Relaxed structures: I4/mcm CuAl2(211) on F-43m TiPtSn(110)

3 cells of CuAl2(211) on 4 of TiPtSn(110), with [01-1] along [1-1-2]; the film is strained by −0.7% and −1.4% in the plane and +1.3% along its normal. The learned potential PET-MAD placed the film on the substrate, for up to three pairs of terminations. DFT then relaxed up to 6 Å on each side of the interface, with the rest of the substrate held and the rest of the film rigid, and the same atoms of each slab alone.

The interface (60 Al, 30 Cu, 44 Pt, 44 Sn and 44 Ti atoms), relaxed in r2SCAN+rVV10:
222
Lattice="4.3688 6.1785 0 -13.1065 6.1785 0 0 0 48" pbc="T T F"
Sn -4.365 2.91 6.867
Sn 0.004 2.91 6.867
Sn -8.734 9.088 6.867
Sn -4.365 9.088 6.867
Pt -6.55 4.555 7.226
Pt -2.181 4.555 7.226
Pt 2.187 4.555 7.226
Ti -8.734 6.031 7.224
Ti -4.365 6.031 7.224
Ti 0.003 6.031 7.224
Pt -6.55 10.733 7.226
Ti -8.734 12.209 7.224
Ti -2.183 3.078 9.222
Ti -10.921 9.257 9.222
Ti -6.552 9.257 9.222
Ti -2.183 9.257 9.222
Pt -0.001 1.533 9.264
Sn -10.922 6.202 9.299
Sn -6.553 6.202 9.299
Sn -2.184 6.202 9.299
Sn 2.184 6.202 9.299
Pt -8.739 7.712 9.264
Pt -4.37 7.712 9.264
Pt -0.001 7.712 9.264
Sn -4.369 3.086 11.435
Sn 0 3.086 11.435
Pt -6.555 4.632 11.442
Pt -2.186 4.632 11.442
Pt 2.183 4.632 11.442
Sn -8.738 9.265 11.435
Sn -4.369 9.265 11.435
Pt -6.555 10.81 11.442
Ti -8.736 6.177 11.456
Ti -4.368 6.177 11.456
Ti 0.001 6.177 11.456
Ti -8.736 12.355 11.456
Pt 0 1.545 13.616
Ti -6.553 3.089 13.616
Ti -2.184 3.089 13.616
Ti 2.184 3.089 13.616
Sn -10.922 6.178 13.616
Sn -6.553 6.178 13.616
Sn -2.184 6.178 13.616
Sn 2.184 6.179 13.616
Pt -8.738 7.723 13.616
Pt -4.369 7.723 13.616
Pt 0 7.723 13.616
Ti -6.553 9.268 13.616
Ti 0 0 15.8
Sn -4.369 3.089 15.8
Sn 0 3.089 15.8
Pt -6.553 4.634 15.8
Pt -2.184 4.634 15.8
Pt 2.184 4.634 15.8
Ti -8.738 6.178 15.8
Ti -4.369 6.178 15.8
Ti 0 6.179 15.8
Sn -8.738 9.268 15.8
Sn -4.369 9.268 15.8
Pt -6.553 10.812 15.8
Pt 0 1.545 17.985
Ti -6.553 3.089 17.985
Ti -2.184 3.089 17.985
Ti 2.184 3.089 17.985
Sn -10.922 6.178 17.985
Sn -6.553 6.178 17.985
Sn -2.184 6.178 17.985
Sn 2.184 6.179 17.985
Pt -8.738 7.723 17.985
Pt -4.369 7.723 17.985
Pt 0 7.723 17.985
Ti -6.553 9.268 17.985
Ti 0 0 20.169
Sn -4.369 3.089 20.169
Sn 0 3.089 20.169
Pt -6.553 4.634 20.169
Pt -2.184 4.634 20.169
Pt 2.184 4.634 20.169
Ti -8.738 6.178 20.169
Ti -4.369 6.178 20.169
Ti 0 6.179 20.169
Sn -8.738 9.268 20.169
Sn -4.369 9.268 20.169
Pt -6.553 10.812 20.169
Pt 0 1.545 22.354
Ti -6.553 3.089 22.354
Ti -2.184 3.089 22.354
Ti 2.184 3.089 22.354
Sn -10.922 6.178 22.354
Sn -6.553 6.178 22.354
Sn -2.184 6.178 22.354
Sn 2.184 6.179 22.354
Pt -8.738 7.723 22.354
Pt -4.369 7.723 22.354
Pt 0 7.723 22.354
Ti -6.553 9.268 22.354
Sn -4.358 3.092 24.522
Sn 0.006 3.122 24.522
Pt -6.559 4.608 24.481
Pt 2.196 4.663 24.538
Ti -8.759 6.192 24.516
Ti -4.358 6.17 24.526
Ti -0.016 6.18 24.539
Sn -8.728 9.306 24.505
Sn -4.397 9.275 24.513
Ti 0.02 0.04 24.561
Pt -2.188 4.645 24.574
Pt -6.554 10.842 24.574
Sn -6.621 6.231 26.566
Pt -8.759 7.757 26.644
Ti -2.237 9.209 26.593
Pt 0.047 1.619 26.717
Ti 2.219 3.171 26.711
Sn 2.217 6.271 26.677
Pt -4.392 7.676 26.666
Pt -0.018 7.694 26.667
Ti -2.214 3.101 26.758
Sn -2.182 6.122 26.845
Sn -10.886 6.186 26.787
Ti -6.517 9.281 26.752
Pt -6.705 4.636 28.615
Sn -8.71 9.357 28.723
Sn -4.559 3.042 28.807
Sn 0.035 3.259 28.84
Pt 2.337 4.845 28.83
Ti -4.615 6.043 28.777
Ti -8.64 6.253 29.037
Ti -12.975 6.352 28.959
Sn -4.281 9.039 28.987
Pt -6.456 10.858 29.046
Pt -2.345 4.596 29.105
Ti 0.081 6.321 29.096
Cu -2.907 6.72 30.587
Cu -7.308 8.503 30.643
Al -2.396 2.395 30.73
Cu 1.132 4.385 30.943
Al -10.952 6.553 30.878
Al -6.641 4.776 31.044
Al 3.111 5.885 31.226
Al -0.973 8.108 31.224
Al -5.296 7.236 31.307
Al -9.899 9.214 31.254
Al -5.435 10.135 31.32
Al -1.141 5.183 31.362
Al 0.286 2.218 31.494
Al -3.915 4.62 31.529
Cu -7.85 10.677 31.687
Cu 0.865 6.596 31.83
Al -8.475 6.665 31.764
Cu -3.344 8.728 31.8
Cu -3.724 2.517 32.974
Cu -8.112 4.543 33.04
Cu -12.52 6.509 32.982
Al -2.986 6.633 33.191
Al -7.376 8.699 33.192
Al 1.32 4.511 33.297
Al -1.789 1.023 33.627
Al -1.726 3.846 33.566
Al -10.509 5.178 33.626
Al -6.084 5.99 33.559
Al -10.479 7.966 33.56
Al -6.102 3.151 33.657
Al -4.792 8.639 33.948
Al -9.212 10.665 33.934
Al -0.432 6.611 33.999
Cu 0.256 2.39 34.169
Cu -4.086 4.558 34.16
Cu -8.455 6.592 34.221
Cu -0.07 4.471 35.357
Cu -4.412 6.564 35.368
Cu -8.789 8.634 35.364
Al -3.703 2.46 35.556
Al -8.064 4.488 35.585
Al -12.462 6.528 35.56
Al 1.969 5.906 35.906
Al -2.4 7.966 35.906
Al -6.768 10.025 35.906
Al 1.926 3.056 36.003
Al -2.442 5.115 36.003
Al -6.811 7.175 36.003
Al -1.132 2.417 36.308
Al -5.501 4.477 36.308
Al -9.869 6.536 36.308
Cu -0.421 6.54 36.52
Cu -4.79 8.599 36.52
Cu -9.159 10.659 36.52
Cu 3.598 6.526 37.717
Cu -0.771 8.586 37.717
Cu -5.14 10.645 37.717
Al -0.033 4.472 37.944
Al -4.402 6.532 37.944
Al -8.771 8.591 37.944
Al -3.118 3.818 38.232
Al -7.487 5.877 38.232
Al -11.856 7.937 38.232
Al 1.22 7.124 38.349
Al -3.149 9.184 38.349
Al -7.518 11.243 38.349
Al 2.565 4.44 38.642
Al -1.804 6.5 38.642
Al -6.173 8.559 38.642
Cu -1.126 2.428 38.849
Cu -5.495 4.488 38.849
Cu -9.863 6.547 38.849
Cu -1.479 4.484 40.135
Cu -5.848 6.543 40.135
Cu -10.217 8.603 40.135
Al 3.39 6.547 40.354
Al -0.978 8.606 40.354
Al -5.347 10.666 40.354
Al 0.502 3.026 40.635
Al -3.866 5.085 40.635
Al -8.235 7.145 40.635
Al 0.433 6.044 40.725
Al -3.936 8.104 40.725
Al -8.304 10.163 40.725
Al -2.691 2.439 40.807
Al -7.06 4.498 40.807
Al -11.429 6.558 40.807
Cu 2.347 4.538 41.16
Cu -2.022 6.598 41.16
Cu -6.391 8.657 41.16

The strained slab of I4/mcm CuAl2(211) alone (60 Al and 30 Cu atoms), relaxed in r2SCAN+rVV10:
90
Lattice="4.3688 6.1785 0 -13.1065 6.1785 0 0 0 24" pbc="T T F"
Cu 1.481 4.584 6.798
Cu -2.89 6.641 6.797
Cu -7.259 8.701 6.797
Al -2.139 2.553 7.141
Al -6.512 4.609 7.138
Al -10.881 6.667 7.138
Al -0.969 5.177 7.284
Al 3.352 6.082 7.31
Al -5.34 7.234 7.281
Al -1.02 8.136 7.314
Al -9.708 9.293 7.281
Al -5.389 10.197 7.312
Al 0.471 2.566 7.602
Al -3.903 4.625 7.603
Al -8.271 6.684 7.603
Cu 0.977 6.686 7.807
Cu -3.394 8.744 7.807
Cu -7.763 10.804 7.807
Cu -3.732 2.546 9.068
Cu -8.101 4.604 9.069
Cu -12.469 6.664 9.07
Al 1.346 4.647 9.296
Al -3.024 6.707 9.295
Al -7.393 8.766 9.295
Al -1.701 3.99 9.61
Al -6.07 6.048 9.608
Al -10.439 8.108 9.608
Al -1.739 1.134 9.723
Al -6.109 3.194 9.723
Al -10.477 5.253 9.723
Al -0.436 6.66 10.007
Al -4.806 8.719 10.007
Al -9.175 10.778 10.007
Cu 0.295 2.549 10.212
Cu -4.074 4.609 10.212
Cu -8.443 6.668 10.213
Cu -0.056 4.572 11.437
Cu -4.425 6.631 11.437
Cu -8.794 8.691 11.437
Al -3.716 2.526 11.634
Al -8.085 4.585 11.634
Al -12.454 6.645 11.634
Al 1.968 5.992 11.959
Al -2.401 8.051 11.959
Al -6.769 10.111 11.959
Al 1.925 3.141 12.057
Al -2.444 5.201 12.057
Al -6.812 7.26 12.057
Al -1.133 2.503 12.362
Al -5.502 4.562 12.362
Al -9.87 6.622 12.362
Cu -0.422 6.625 12.574
Cu -4.791 8.684 12.574
Cu -9.16 10.744 12.574
Cu -0.772 0.433 13.771
Cu -5.141 2.493 13.771
Cu -9.51 4.552 13.771
Al -0.034 4.558 13.998
Al -4.403 6.617 13.998
Al -8.772 8.677 13.998
Al 1.25 1.843 14.286
Al -3.119 3.903 14.286
Al -7.488 5.962 14.286
Al 1.218 7.21 14.403
Al -3.15 9.269 14.403
Al -7.519 11.329 14.403
Al 2.564 4.525 14.696
Al -1.805 6.585 14.696
Al -6.174 8.644 14.696
Cu -1.127 2.514 14.902
Cu -5.496 4.573 14.902
Cu -9.864 6.633 14.902
Cu -1.48 4.569 16.189
Cu -5.849 6.628 16.189
Cu -10.218 8.688 16.189
Al 3.389 6.632 16.408
Al -0.979 8.691 16.408
Al -5.348 10.751 16.408
Al 0.501 3.111 16.689
Al -3.868 5.171 16.689
Al -8.236 7.23 16.689
Al 0.432 6.129 16.779
Al -3.937 8.189 16.779
Al -8.306 10.248 16.779
Al -2.693 2.524 16.86
Al -7.061 4.584 16.86
Al -11.43 6.643 16.86
Cu 2.346 4.623 17.214
Cu -2.023 6.683 17.214
Cu -6.392 8.742 17.214
